Relaxed structures from a DFT study of these cases:
- Al on Ga's site near the interface of amorphous SiO2 on amorphous InGaZnO4 (model 2)
- Al on Ga's site with added H near the interface of amorphous SiO2 on amorphous InGaZnO4 (model 2)

They can include metastable forms and reference structures, such as a clean host or a free molecule. Learned potentials proposed many of the starting structures, and made any amorphous part.

A periodic cell (Ga20HIn20O150Si35Zn20, charge -1), relaxed in r2SCAN:
246
Lattice="11 0 0 0 11 0 0 0 26.7144" pbc="T T T"
In 0.005 9.02 0.044
O 6.996 1.453 0.129
In 8.433 5.819 0.108
O 3.53 9.045 0.13
Zn 9.034 1.142 0.22
O 7.265 3.963 0.512
Zn 10.726 3.506 0.612
O 6.721 6.934 0.725
O 6.802 9.511 0.895
Zn 5.925 0.216 1.048
O 9.757 10.523 0.968
Ga 2.552 10.51 1.085
Zn 2.671 7.55 1.228
O 9.728 7.766 1.236
Zn 2.352 2.546 1.721
O 3.971 6.233 1.669
O 4.224 0.049 1.79
O 9.534 2.387 1.766
O 1.446 9.166 1.786
O 1.022 4.053 2
O 1.604 0.842 2.121
O 9.084 5.315 2.092
In 8.504 9.211 2.245
Zn 10.547 0.728 2.447
Zn 10.702 6.551 2.362
In 7.898 3.436 2.572
In 5.725 6.676 2.582
O 3.564 3.32 2.924
O 1.497 6.824 2.916
In 2.857 5.234 3.176
O 6.595 1.98 3.316
O 7.481 7.647 3.439
Ga 4.56 10.256 3.463
O 8.937 10.825 3.505
O 6.752 5.068 3.628
Ga 1.638 8.572 3.619
O 3.543 8.741 3.677
In 0.08 3.615 3.811
Ga 8.492 5.981 3.838
O 6.361 10.194 3.754
Zn 4.819 2.391 4.009
Zn 1.915 0.785 4.178
O 0.191 1.637 4.29
Ga 7.357 0.674 4.418
O 9.141 4.067 4.39
O 4.446 6.253 4.412
O 10.071 6.752 4.404
O 3.836 0.626 4.479
O 0.914 10.001 4.585
Zn 10.055 0.047 5.131
O 1.577 4.647 5.07
Zn 6.892 8.685 5.105
Ga 5.749 5.144 5.319
Ga 3.731 7.703 5.447
O 1.815 7.786 5.529
O 8.631 1.348 5.635
O 4.59 3.64 5.59
O 5.021 9.016 5.959
Ga 2.797 3.645 6.126
In 0.261 6.331 6.1
O 6.673 6.742 6.11
O 8.332 9.581 6.072
O 6.168 0.971 6.235
O 2.438 1.818 6.367
In 9.031 3.26 6.398
O 7.043 4.238 6.42
Ga 1.111 9.471 6.433
In 4.284 0.089 6.508
O 10.985 10.965 6.897
O 3.986 6.663 7.04
O 9.562 5.311 7.134
Zn 7.853 0.402 7.28
Ga 0.849 1.516 7.257
Zn 6.158 2.695 7.276
Ga 7.746 5.806 7.331
O 2.671 9.913 7.296
O 10.889 3.033 7.433
O 10.888 8.333 7.425
Zn 5.586 7.742 7.472
Ga 9.069 8.852 7.555
O 2.781 4.096 7.911
O 8.058 2.29 8.125
O 1.083 6.125 8.197
Ga 2.977 5.943 8.374
O 8.225 7.422 8.355
O 4.371 0.656 8.597
Zn 10.987 4.552 8.655
Zn 3.437 2.5 8.766
O 8.404 10.148 8.766
O 5.437 3.073 9.037
O 5.48 8.75 9.031
O 1.474 1.246 9.093
O 7.211 5.272 9.089
H 1.348 0.267 9.227
Ga 0.698 7.868 9.196
In 3.611 9.671 9.173
O 2.597 7.756 9.576
Ga 8.568 2.76 9.807
O 4.158 5.734 9.831
Ga 8.75 6.23 9.819
Ga 5.678 4.67 9.93
O 0.637 9.745 9.912
Zn 9.854 10.592 10.002
O 9.898 1.541 10.241
O 9.503 4.437 10.162
O 10.347 7.209 10.246
In 7.093 8.978 10.279
In 5.238 1.327 10.472
Ga 0.609 2.042 10.598
O 3.553 2.569 10.757
O 1.031 3.823 10.821
O 7.342 2.203 11.112
Ga 3.694 7.084 11.141
O 3.528 10.593 11.063
O 7.904 7.147 11.198
O 6.141 10.619 11.345
O 8.801 9.775 11.516
Ga 2.754 3.922 11.619
O 5.875 4.745 11.781
In 1.604 10.104 11.766
Zn 10.565 4.692 11.924
O 5.299 7.848 11.873
O 0.912 1.092 12.116
O 2.958 5.689 12.232
In 9.671 7.971 12.278
O 2.716 8.277 12.312
In 7.723 0.46 12.388
Zn 6.914 3.401 12.694
In 6.699 6.426 12.771
In 4.458 9.649 12.753
O 10.78 6.31 12.866
Zn 1.476 7.036 13.175
O 0.315 9.088 13.318
O 2.656 3.397 13.396
O 6.218 1.816 13.496
O 8.098 4.74 13.544
O 10.369 3.468 13.623
O 2.45 10.527 13.823
O 9.011 0.744 13.882
In 1.001 2.11 13.898
O 8.172 7.598 13.853
In 3.506 5.077 14.236
O 5.591 10.457 14.257
O 5.312 6.231 14.434
Si 1.156 9.871 14.504
Si 9.197 4.103 14.582
Si 5.639 0.982 14.77
O 0.192 0.077 15.048
O 2.199 6.489 15.086
Si 9.55 -0.001 15.173
O 4.189 1.56 15.237
Si 8.182 8.126 15.378
O 8.987 9.511 15.368
O 8.323 3.044 15.455
O 4.045 8.239 15.641
O 1.676 2.52 15.742
Si 5.324 7.249 15.728
O 9.878 5.027 15.757
O 6.623 8.165 15.84
O 1.454 8.908 15.763
O 6.618 1.162 16.072
Si 3.203 2.439 16.139
Si 2.539 7.756 16.053
O 3.92 4.005 16.162
O 9.209 0.801 16.528
Si 8.004 1.871 16.511
O 8.89 7.249 16.521
O 5.131 6.241 16.986
Si 9.423 5.845 17.081
Si 4.678 4.762 17.437
O 2.557 7.5 17.638
O 3.206 1.966 17.673
O 5.939 3.905 17.889
O 8.262 5.081 17.915
O 7.994 2.437 18.025
O 10.588 6.171 18.159
O 0.779 0.791 18.39
Si 7.426 3.85 18.532
O 3.649 4.843 18.654
Si 2.046 1.783 18.774
O 1.419 3.196 19.249
Si 2.59 7.92 19.198
O 9.893 9.779 19.234
O 3.009 9.46 19.447
Si 10.878 0.06 19.539
Si 10.874 6.553 19.715
O 1.143 7.543 19.79
O 2.912 1.09 19.961
O 3.659 7.05 20.023
O 7.402 3.894 20.142
Si 3.813 5.457 20.152
O 9.946 1.146 20.322
O 9.698 7.432 20.423
O 0.145 5.152 20.506
Si 2.578 10.613 20.515
Si 9.306 8.999 20.582
O 0.979 10.517 20.612
Si 1.277 3.993 20.653
O 5.276 5.248 20.726
O 7.713 9.064 20.935
O 2.672 4.739 21.033
Si 6.509 4.457 21.377
O 7.782 0.555 21.846
Si 9.406 0.605 21.763
O 1.001 2.858 21.769
O 9.837 9.994 21.807
O 3.212 10.49 21.964
O 5.88 3.241 22.23
Si 7.256 10.031 22.193
O 7.34 5.481 22.273
O 5.666 9.884 22.291
O 10.043 1.529 22.917
Si 4.42 10.614 23.009
Si 0.47 2.267 23.17
O 8.805 7.431 23.347
O 4.902 1.105 23.377
O 9.632 5.015 23.393
Si 8.271 5.902 23.527
Si 5.327 2.637 23.606
O 7.867 9.77 23.677
O 1.39 1.216 24.007
O 3.969 3.369 24.162
O 0.478 3.489 24.206
O 0.958 6.01 24.259
Si 8.879 8.693 24.365
O 3.897 9.915 24.354
Si 10.789 4.905 24.493
O 6.486 2.841 24.731
O 3.236 7.352 24.777
O 10.329 9.175 24.808
O 7.584 5.667 24.937
Si 2.075 6.38 25.373
O 5.595 8.338 25.431
Si 4.012 8.662 25.36
Si 1.221 1.267 25.64
Si 3.48 3.526 25.699
O 8.162 8.238 25.77
O 2.773 4.964 25.888
O 10.251 4.911 26.038
O 10.799 1.829 26.171
O 2.398 2.363 26.222
O 1.557 10.807 26.235
Si 6.394 2.92 26.358
Si 6.744 8.283 26.538
O 4.783 3.185 26.642
O 1.32 7.155 26.569

A periodic cell (Ga20HIn20O150Si35Zn20, charge +1), relaxed in r2SCAN:
246
Lattice="11 0 0 0 11 0 0 0 26.7144" pbc="T T T"
In 8.408 5.777 0.087
In 10.997 9.016 0.056
Zn 9.038 1.146 0.237
O 7 1.441 0.163
O 3.532 9.032 0.152
O 7.259 3.938 0.537
Zn 10.742 3.503 0.599
O 6.715 6.893 0.747
Zn 5.894 0.154 0.949
O 6.792 9.465 0.912
O 9.747 10.528 0.997
Ga 2.554 10.495 1.097
Zn 2.674 7.537 1.224
O 9.737 7.791 1.29
Zn 2.373 2.523 1.701
O 3.961 6.214 1.691
O 4.238 0.031 1.791
O 9.574 2.402 1.818
O 1.453 9.151 1.811
O 1.04 4.055 2.004
O 9.088 5.312 2.097
O 1.629 0.826 2.155
Zn 10.715 6.541 2.342
In 8.491 9.209 2.257
Zn 10.573 0.691 2.447
In 7.9 3.424 2.574
In 5.724 6.643 2.588
O 3.511 3.279 2.999
O 1.488 6.805 2.955
In 2.834 5.209 3.169
O 6.62 1.986 3.37
O 7.47 7.627 3.459
Ga 4.577 10.239 3.454
O 8.946 10.791 3.545
O 6.76 5.049 3.64
Ga 1.645 8.563 3.623
In 0.044 3.55 3.747
O 3.551 8.728 3.71
Ga 8.496 5.974 3.827
O 6.37 10.168 3.787
Zn 4.834 2.366 4.013
Zn 1.93 0.793 4.223
O 0.175 1.599 4.281
Ga 7.378 0.647 4.421
O 9.157 4.054 4.407
O 4.442 6.222 4.418
O 10.063 6.739 4.424
O 3.863 0.6 4.483
O 0.936 9.979 4.613
O 1.535 4.597 5.074
Zn 6.901 8.665 5.126
Zn 10.082 0.05 5.158
Ga 5.746 5.121 5.322
Ga 3.734 7.681 5.446
O 4.588 3.612 5.606
O 1.809 7.745 5.559
O 8.63 1.312 5.664
O 5.021 8.988 5.987
Ga 2.776 3.567 6.095
In 0.268 6.273 6.063
O 6.664 6.718 6.123
O 8.32 9.561 6.124
O 6.161 0.958 6.253
O 2.39 1.751 6.307
In 9.028 3.222 6.399
O 7.055 4.219 6.412
Ga 1.12 9.442 6.441
In 4.29 0.062 6.503
O 10.99 10.918 6.938
O 3.984 6.633 7.035
O 9.583 5.285 7.123
Zn 7.827 0.379 7.294
Zn 6.128 2.693 7.258
Ga 7.761 5.785 7.318
O 2.679 9.892 7.306
Ga 0.876 1.457 7.372
O 10.883 2.984 7.407
Zn 5.581 7.712 7.481
O 10.9 8.301 7.455
Ga 9.08 8.851 7.601
O 2.791 4.022 7.878
O 8.03 2.28 8.145
O 1.099 6.042 8.182
Ga 2.993 5.832 8.317
O 8.246 7.389 8.339
O 4.428 0.629 8.597
Zn 10.968 4.475 8.638
Zn 3.301 2.401 8.833
O 8.346 10.12 8.807
O 5.393 3.102 9
O 1.585 1.298 9.095
O 7.196 5.27 9.075
Ga 0.692 7.707 9.134
O 5.44 8.688 9.053
In 3.619 9.703 9.178
H 0.88 10.502 9.338
O 2.518 7.834 9.592
Ga 8.556 2.773 9.817
O 4.118 5.761 9.809
Ga 8.731 6.234 9.818
Ga 5.647 4.687 9.903
O 0.465 9.831 9.927
O 9.498 4.456 10.145
Zn 9.624 10.721 10.137
O 9.931 1.605 10.2
O 10.327 7.251 10.236
In 7.013 8.961 10.327
In 5.314 1.413 10.41
Ga 0.686 2.017 10.524
O 3.62 2.589 10.806
O 1.042 3.826 10.816
O 7.334 2.183 11.117
Ga 3.651 7.097 11.132
O 3.469 10.562 11.065
O 7.881 7.144 11.191
O 6.064 10.655 11.285
Ga 2.751 3.916 11.635
O 8.681 9.766 11.581
O 5.877 4.761 11.739
In 1.578 10.143 11.782
Zn 10.576 4.67 11.922
O 5.274 7.882 11.858
O 0.893 1.116 12.101
O 2.966 5.687 12.234
In 9.628 7.97 12.302
O 2.672 8.269 12.309
In 7.516 0.394 12.543
Zn 6.929 3.427 12.668
O 10.764 6.318 12.83
In 6.667 6.425 12.771
In 4.378 9.645 12.781
Zn 1.465 7.004 13.181
O 0.271 9.13 13.251
O 2.614 3.402 13.403
O 6.133 1.914 13.505
O 8.083 4.765 13.517
O 10.343 3.496 13.609
O 8.975 0.753 13.844
O 8.133 7.594 13.845
O 2.434 10.496 13.825
In 0.948 2.125 13.892
O 5.663 10.534 14.136
In 3.474 5.055 14.266
O 5.269 6.227 14.403
Si 1.109 9.864 14.484
Si 9.171 4.132 14.576
Si 5.596 1.038 14.771
O 0.153 0.082 15.008
Si 9.508 0.011 15.147
O 2.164 6.472 15.078
O 4.122 1.505 15.248
O 8.938 9.522 15.318
O 8.3 3.057 15.425
Si 8.136 8.133 15.374
O 3.994 8.244 15.577
O 1.63 2.506 15.731
O 9.839 5.065 15.742
Si 5.272 7.248 15.701
O 1.379 8.869 15.714
O 6.565 8.175 15.799
Si 2.496 7.753 16.039
O 6.588 1.194 16.052
Si 3.15 2.415 16.153
O 3.889 3.974 16.154
O 9.174 0.812 16.497
Si 7.982 1.896 16.5
O 8.841 7.271 16.521
O 5.058 6.235 16.944
Si 9.388 5.868 17.086
Si 4.643 4.752 17.432
O 2.537 7.534 17.62
O 3.155 1.951 17.682
O 5.921 3.915 17.861
O 8.23 5.096 17.907
O 7.979 2.455 18.009
O 10.556 6.192 18.154
O 0.742 0.782 18.416
Si 7.4 3.862 18.529
O 3.621 4.83 18.65
Si 2.009 1.771 18.805
Si 2.571 7.925 19.196
O 1.388 3.188 19.267
O 9.862 9.776 19.262
O 2.986 9.461 19.458
Si 10.85 0.051 19.575
Si 10.849 6.553 19.718
O 1.128 7.532 19.78
O 2.886 1.085 19.983
O 3.65 7.045 19.994
O 7.369 3.89 20.135
Si 3.786 5.453 20.151
O 9.921 1.137 20.363
O 9.681 7.427 20.441
O 0.11 5.148 20.502
Si 2.555 10.604 20.537
Si 9.284 8.99 20.61
O 0.957 10.506 20.638
Si 1.246 3.996 20.665
O 5.244 5.232 20.732
O 2.639 4.75 21.033
O 7.692 9.05 20.97
Si 6.485 4.451 21.378
Si 9.389 0.59 21.805
O 0.978 2.872 21.796
O 9.817 9.977 21.843
O 7.767 0.539 21.907
O 3.191 10.478 21.987
O 5.873 3.238 22.25
Si 7.237 10.012 22.229
O 7.329 5.476 22.264
O 5.647 9.871 22.323
O 10.038 1.512 22.957
Si 4.4 10.605 23.026
Si 0.461 2.261 23.19
O 4.877 1.099 23.398
O 9.613 4.976 23.408
O 8.817 7.397 23.375
Si 8.255 5.874 23.525
Si 5.315 2.626 23.616
O 7.838 9.727 23.719
O 1.389 1.211 24.032
O 3.963 3.366 24.188
O 0.472 3.471 24.247
O 0.938 6 24.281
Si 8.87 8.662 24.385
O 3.89 9.909 24.384
Si 10.775 4.888 24.501
O 6.47 2.814 24.754
O 3.216 7.339 24.808
O 10.309 9.171 24.84
O 7.552 5.63 24.931
Si 2.055 6.364 25.393
Si 4.004 8.647 25.372
O 5.585 8.307 25.453
Si 1.217 1.254 25.657
Si 3.474 3.519 25.718
O 8.166 8.177 25.799
O 2.753 4.95 25.922
O 10.237 4.906 26.056
O 10.799 1.817 26.21
O 2.395 2.349 26.259
O 1.542 10.794 26.264
Si 6.381 2.901 26.373
Si 6.74 8.237 26.548
O 1.302 7.135 26.601
O 4.773 3.173 26.676

A periodic cell (Ga20HIn20O150Si35Zn20, charge +1), relaxed in r2SCAN:
246
Lattice="11 0 0 0 11 0 0 0 26.7144" pbc="T T T"
In 8.381 5.778 0.071
In 10.996 9.056 0.065
Zn 9.019 1.179 0.236
O 6.983 1.457 0.169
O 3.535 9.08 0.166
O 7.24 3.954 0.539
Zn 10.719 3.543 0.606
O 6.706 6.913 0.744
O 6.796 9.489 0.933
Zn 5.886 0.173 0.971
O 9.749 10.575 1.008
Ga 2.553 10.543 1.109
Zn 2.666 7.586 1.234
O 9.756 7.849 1.322
Zn 2.344 2.58 1.696
O 3.945 6.256 1.694
O 4.234 0.068 1.824
O 9.543 2.442 1.806
O 1.455 9.197 1.818
O 1.015 4.116 2.011
O 9.07 5.352 2.089
O 1.633 0.873 2.168
In 8.503 9.249 2.272
Zn 10.574 0.759 2.427
Zn 10.709 6.576 2.358
In 7.874 3.451 2.585
In 5.715 6.68 2.582
O 3.485 3.322 2.998
O 1.48 6.863 2.989
In 2.817 5.255 3.174
O 6.582 2.01 3.372
O 7.458 7.663 3.455
Ga 4.545 10.28 3.487
O 8.896 10.848 3.549
O 6.733 5.087 3.638
Ga 1.627 8.625 3.628
O 3.529 8.766 3.737
In 0.027 3.643 3.771
Ga 8.483 6.011 3.824
O 6.322 10.186 3.871
Zn 4.803 2.413 4.021
Zn 1.919 0.88 4.25
O 0.157 1.676 4.247
O 9.122 4.104 4.404
O 4.419 6.278 4.415
O 10.056 6.765 4.434
O 3.845 0.632 4.536
Ga 7.34 0.692 4.457
O 0.904 10.04 4.608
Zn 10.063 0.167 5.114
O 1.513 4.673 5.083
Zn 6.879 8.685 5.132
Ga 5.706 5.163 5.314
Ga 3.688 7.705 5.46
O 4.548 3.663 5.598
O 1.782 7.847 5.63
O 8.62 1.402 5.655
Ga 2.748 3.653 6.119
In 0.218 6.33 6.13
O 6.633 6.794 6.098
O 4.87 9.061 6.106
O 8.254 9.611 6.132
O 6.18 1.019 6.258
O 2.331 1.831 6.268
In 8.995 3.316 6.417
O 7.004 4.284 6.414
Ga 0.965 9.476 6.425
In 4.333 0.119 6.543
O 10.944 0.023 6.897
O 3.966 6.629 7.023
O 9.511 5.364 7.123
Zn 7.878 0.436 7.306
Ga 0.8 1.588 7.331
Zn 6.146 2.737 7.275
Ga 7.709 5.851 7.322
O 10.853 3.118 7.414
O 10.816 8.337 7.442
Zn 5.548 7.708 7.49
O 2.458 10.059 7.514
Ga 9.007 8.862 7.593
O 2.759 4.108 7.897
O 8.028 2.316 8.135
H 2.064 10.788 8.054
O 1.054 6.12 8.19
Ga 2.955 5.944 8.373
O 8.168 7.434 8.388
O 4.426 0.517 8.62
Zn 0.039 4.52 8.761
O 8.377 10.159 8.803
Zn 3.318 2.504 8.851
O 1.651 1.367 8.982
O 5.36 3.046 9.006
O 7.167 5.255 9.055
O 5.491 8.593 9.106
Ga 0.653 7.827 9.226
In 3.722 9.601 9.322
O 2.59 7.744 9.543
Ga 8.603 2.687 9.822
O 4.125 5.707 9.832
Ga 8.701 6.162 9.821
Ga 5.647 4.641 9.913
O 0.506 9.583 10.007
O 9.987 1.508 10.109
Zn 9.832 10.577 10.059
O 9.474 4.381 10.165
O 10.316 7.071 10.228
In 7.121 8.943 10.289
In 5.283 1.345 10.452
Ga 0.73 1.935 10.475
O 3.611 2.551 10.82
O 1.035 3.775 10.766
O 7.358 2.129 11.103
O 3.503 10.547 11.137
Ga 3.683 7.02 11.177
O 7.87 7.098 11.192
O 6.111 10.595 11.247
O 8.752 9.72 11.546
Ga 2.724 3.873 11.643
O 5.9 4.705 11.739
In 1.552 10.061 11.744
Zn 10.56 4.613 11.919
O 5.255 7.822 11.929
O 0.913 1.061 12.067
O 2.96 5.627 12.253
In 9.65 7.904 12.269
O 2.657 8.207 12.286
In 7.575 0.343 12.48
Zn 6.951 3.369 12.668
O 10.765 6.248 12.84
In 6.676 6.38 12.78
In 4.344 9.566 12.857
Zn 1.444 6.977 13.201
O 0.278 9.031 13.293
O 2.586 3.353 13.404
O 6.145 1.841 13.469
O 8.1 4.719 13.507
O 10.35 3.437 13.608
O 8.977 0.722 13.836
O 8.153 7.552 13.833
O 2.425 10.438 13.814
In 0.944 2.049 13.879
O 5.656 10.473 14.153
In 3.451 5.005 14.277
O 5.272 6.147 14.41
Si 1.108 9.808 14.488
Si 9.185 4.09 14.573
Si 5.611 0.986 14.752
O 0.151 0.036 14.988
O 2.157 6.44 15.09
Si 9.504 10.976 15.137
O 4.141 1.475 15.237
O 8.921 9.495 15.319
O 8.299 3.027 15.422
Si 8.146 8.092 15.358
O 4.006 8.193 15.549
O 1.635 2.434 15.72
O 9.852 5.021 15.742
Si 5.28 7.187 15.691
O 1.403 8.852 15.745
O 6.574 8.11 15.784
O 6.6 1.156 16.035
Si 2.51 7.722 16.044
Si 3.155 2.363 16.145
O 3.876 3.934 16.158
O 9.187 0.786 16.487
Si 7.987 1.862 16.493
O 8.861 7.238 16.506
O 5.057 6.194 16.948
Si 9.39 5.832 17.077
Si 4.635 4.713 17.434
O 2.574 7.509 17.625
O 3.157 1.914 17.68
O 5.909 3.873 17.87
O 8.217 5.064 17.883
O 7.976 2.422 18.003
O 10.543 6.159 18.162
O 0.738 0.766 18.418
Si 7.396 3.831 18.52
O 3.615 4.809 18.652
Si 2.007 1.753 18.801
Si 2.576 7.911 19.196
O 1.391 3.174 19.263
O 9.848 9.769 19.273
O 2.994 9.445 19.464
Si 10.847 0.037 19.578
Si 10.847 6.544 19.717
O 1.119 7.531 19.757
O 2.878 1.071 19.988
O 3.637 7.026 20.013
O 7.378 3.874 20.129
Si 3.789 5.435 20.149
O 9.93 1.13 20.371
O 9.684 7.419 20.45
O 0.127 5.145 20.507
Si 2.552 10.589 20.538
Si 9.281 8.982 20.624
O 0.955 10.481 20.635
Si 1.254 3.983 20.661
O 5.257 5.228 20.712
O 2.653 4.721 21.039
O 7.69 9.042 20.991
Si 6.498 4.455 21.365
Si 9.391 0.588 21.811
O 0.975 2.864 21.794
O 7.768 0.541 21.908
O 9.815 9.974 21.855
O 3.183 10.47 21.992
O 7.343 5.491 22.241
Si 7.235 10.017 22.239
O 5.88 3.257 22.255
O 5.644 9.884 22.335
O 10.033 1.517 22.964
Si 4.393 10.622 23.027
Si 0.453 2.273 23.192
O 4.859 1.123 23.383
O 9.616 5.002 23.403
O 8.814 7.417 23.382
Si 8.253 5.892 23.512
Si 5.306 2.646 23.614
O 7.831 9.742 23.734
O 1.381 1.231 24.043
O 3.957 3.39 24.189
O 0.467 3.494 24.241
O 0.939 6.027 24.293
Si 8.869 8.68 24.394
O 3.886 9.943 24.395
Si 10.775 4.913 24.498
O 6.457 2.822 24.759
O 3.216 7.374 24.831
O 7.536 5.64 24.911
O 10.305 9.194 24.85
Si 2.053 6.395 25.407
Si 4.004 8.686 25.387
O 5.587 8.351 25.468
Si 1.205 1.287 25.665
Si 3.466 3.547 25.718
O 8.17 8.188 25.812
O 2.753 4.98 25.929
O 10.225 4.934 26.049
O 10.789 1.852 26.219
O 2.381 2.385 26.265
O 1.534 10.83 26.28
Si 6.364 2.914 26.376
O 1.298 7.166 26.615
Si 6.743 8.266 26.56
O 4.759 3.193 26.68

A periodic cell (Ga20HIn20O150Si35Zn20, net moment 1 μB), relaxed in r2SCAN:
246
Lattice="11 0 0 0 11 0 0 0 26.7144" pbc="T T T"
O 6.997 1.439 0.137
In 8.42 5.791 0.102
O 3.524 9.024 0.14
In 10.996 9.007 0.051
Zn 9.035 1.132 0.229
O 7.258 3.942 0.525
Zn 10.732 3.492 0.604
O 6.713 6.904 0.737
O 6.794 9.478 0.903
Zn 5.907 0.177 0.985
O 9.748 10.513 0.986
Ga 2.55 10.491 1.092
Zn 2.667 7.53 1.226
O 9.725 7.763 1.261
Zn 2.361 2.517 1.713
O 3.961 6.21 1.678
O 4.234 0.022 1.784
O 9.55 2.382 1.788
O 1.444 9.145 1.798
O 1.03 4.038 2.002
O 1.623 0.817 2.143
O 9.084 5.299 2.095
In 8.491 9.195 2.255
Zn 10.561 0.691 2.447
Zn 10.704 6.537 2.354
In 7.895 3.414 2.57
In 5.72 6.642 2.585
O 1.489 6.802 2.936
O 3.541 3.287 2.956
In 2.84 5.205 3.168
O 6.611 1.96 3.335
O 7.472 7.618 3.45
Ga 4.572 10.229 3.45
O 8.942 10.784 3.533
O 6.751 5.04 3.632
Ga 1.641 8.557 3.62
O 3.547 8.718 3.691
In 0.053 3.562 3.773
Ga 8.489 5.959 3.832
O 6.367 10.156 3.773
Zn 4.831 2.359 4
Zn 1.919 0.786 4.228
O 0.163 1.594 4.259
Ga 7.368 0.639 4.417
O 9.143 4.045 4.398
O 4.44 6.218 4.412
O 10.062 6.731 4.408
O 3.858 0.595 4.47
O 0.927 9.976 4.604
O 1.552 4.597 5.062
Zn 6.9 8.656 5.122
Zn 10.072 0.042 5.154
Ga 5.742 5.113 5.319
Ga 3.731 7.675 5.442
O 1.81 7.746 5.544
O 4.587 3.6 5.59
O 8.625 1.31 5.652
O 5.018 8.983 5.974
Ga 2.778 3.557 6.091
In 0.265 6.274 6.064
O 6.665 6.714 6.117
O 8.324 9.555 6.112
O 6.16 0.953 6.235
O 2.377 1.742 6.286
In 9.022 3.219 6.397
O 7.045 4.214 6.416
Ga 1.117 9.439 6.437
In 4.285 0.06 6.495
O 10.985 10.916 6.932
O 3.984 6.626 7.032
O 9.574 5.282 7.122
Zn 7.824 0.376 7.287
Zn 6.124 2.683 7.263
Ga 7.753 5.781 7.323
O 2.676 9.888 7.299
Ga 0.873 1.454 7.369
O 10.884 2.985 7.395
O 10.901 8.293 7.448
Zn 5.578 7.711 7.478
Ga 9.081 8.846 7.593
O 2.797 4.011 7.872
O 8.03 2.274 8.141
O 1.103 6.038 8.187
Ga 2.995 5.82 8.316
O 8.242 7.389 8.342
O 4.429 0.629 8.588
Zn 10.96 4.476 8.629
Zn 3.308 2.398 8.837
O 8.35 10.12 8.796
O 5.398 3.092 9.009
O 5.444 8.691 9.049
O 1.586 1.299 9.091
O 7.194 5.269 9.083
Ga 0.698 7.707 9.135
In 3.619 9.701 9.174
H 0.905 10.502 9.337
O 2.526 7.833 9.599
Ga 8.558 2.773 9.813
O 4.114 5.748 9.814
Ga 8.735 6.233 9.82
Ga 5.647 4.68 9.909
O 0.484 9.829 9.921
O 9.5 4.455 10.148
Zn 9.646 10.713 10.113
O 9.933 1.603 10.197
O 10.332 7.252 10.24
In 7.026 8.96 10.317
In 5.301 1.393 10.42
Ga 0.687 2.021 10.521
O 3.615 2.588 10.812
O 1.042 3.827 10.827
O 7.342 2.183 11.121
Ga 3.653 7.104 11.126
O 3.482 10.581 11.063
O 7.891 7.144 11.199
O 6.078 10.642 11.311
Ga 2.755 3.926 11.633
O 8.707 9.773 11.575
O 5.869 4.76 11.751
In 1.591 10.149 11.788
Zn 10.579 4.678 11.919
O 5.278 7.872 11.857
O 0.887 1.115 12.102
O 2.961 5.7 12.235
In 9.638 7.974 12.3
O 2.684 8.286 12.316
In 7.565 0.414 12.515
Zn 6.921 3.424 12.668
O 10.767 6.319 12.843
In 6.67 6.428 12.771
In 4.411 9.657 12.761
Zn 1.467 7.022 13.173
O 0.283 9.128 13.275
O 2.625 3.412 13.407
O 6.162 1.895 13.515
O 8.075 4.76 13.534
O 10.344 3.494 13.616
O 2.435 10.521 13.834
O 8.982 0.76 13.869
In 0.96 2.131 13.885
O 8.139 7.598 13.855
O 5.648 10.517 14.175
In 3.482 5.075 14.254
O 5.28 6.239 14.419
Si 1.121 9.876 14.496
Si 9.173 4.127 14.58
Si 5.608 1.027 14.777
O 0.159 0.085 15.031
O 2.171 6.486 15.083
Si 9.517 0.012 15.164
O 4.139 1.526 15.248
O 8.947 9.524 15.339
O 8.307 3.057 15.445
Si 8.146 8.136 15.381
O 4.007 8.25 15.61
O 1.637 2.511 15.732
O 9.844 5.06 15.748
Si 5.285 7.255 15.717
O 1.4 8.89 15.735
O 6.581 8.177 15.825
Si 2.505 7.76 16.047
O 6.591 1.191 16.069
Si 3.159 2.428 16.145
O 3.89 3.989 16.158
O 9.178 0.809 16.52
Si 7.985 1.892 16.511
O 8.856 7.273 16.529
O 5.076 6.24 16.963
Si 9.393 5.865 17.085
Si 4.647 4.758 17.434
O 2.534 7.524 17.63
O 3.163 1.961 17.676
O 5.92 3.914 17.87
O 8.232 5.098 17.911
O 7.98 2.455 18.022
O 10.562 6.183 18.159
O 0.748 0.786 18.407
Si 7.401 3.865 18.531
O 3.626 4.834 18.656
Si 2.014 1.778 18.791
Si 2.569 7.924 19.199
O 1.39 3.192 19.26
O 9.87 9.775 19.252
O 2.985 9.461 19.457
Si 10.853 0.055 19.562
Si 10.851 6.551 19.719
O 1.125 7.536 19.789
O 2.889 1.089 19.972
O 3.644 7.047 20.007
O 7.371 3.9 20.138
Si 3.787 5.455 20.154
O 9.919 1.139 20.346
O 9.679 7.427 20.435
O 0.114 5.148 20.506
Si 2.557 10.611 20.529
Si 9.286 8.992 20.598
O 0.959 10.517 20.632
Si 1.249 3.993 20.662
O 5.245 5.242 20.74
O 2.641 4.746 21.035
O 7.693 9.055 20.954
Si 6.484 4.452 21.381
Si 9.387 0.593 21.789
O 0.979 2.862 21.784
O 9.818 9.982 21.828
O 7.764 0.543 21.885
O 3.196 10.488 21.977
O 5.866 3.231 22.236
Si 7.237 10.015 22.215
O 7.324 5.471 22.276
O 5.647 9.868 22.31
O 10.033 1.514 22.941
Si 4.403 10.603 23.022
Si 0.46 2.257 23.182
O 4.889 1.092 23.397
O 9.616 4.986 23.403
O 8.806 7.405 23.362
Si 8.258 5.88 23.531
Si 5.316 2.625 23.611
O 7.845 9.739 23.701
O 1.385 1.205 24.018
O 3.96 3.358 24.174
O 0.471 3.471 24.23
O 0.943 5.995 24.27
Si 8.869 8.669 24.377
O 3.884 9.901 24.369
Si 10.777 4.888 24.499
O 6.475 2.827 24.739
O 3.222 7.333 24.792
O 10.313 9.165 24.825
O 7.566 5.641 24.94
Si 2.06 6.361 25.382
O 5.586 8.315 25.442
Si 4.002 8.643 25.366
Si 1.216 1.248 25.648
Si 3.472 3.512 25.709
O 8.159 8.198 25.785
O 2.757 4.946 25.905
O 10.241 4.899 26.049
O 10.796 1.811 26.189
O 2.394 2.344 26.24
O 1.546 10.788 26.25
Si 6.385 2.904 26.362
Si 6.737 8.25 26.543
O 1.306 7.135 26.584
O 4.775 3.168 26.656
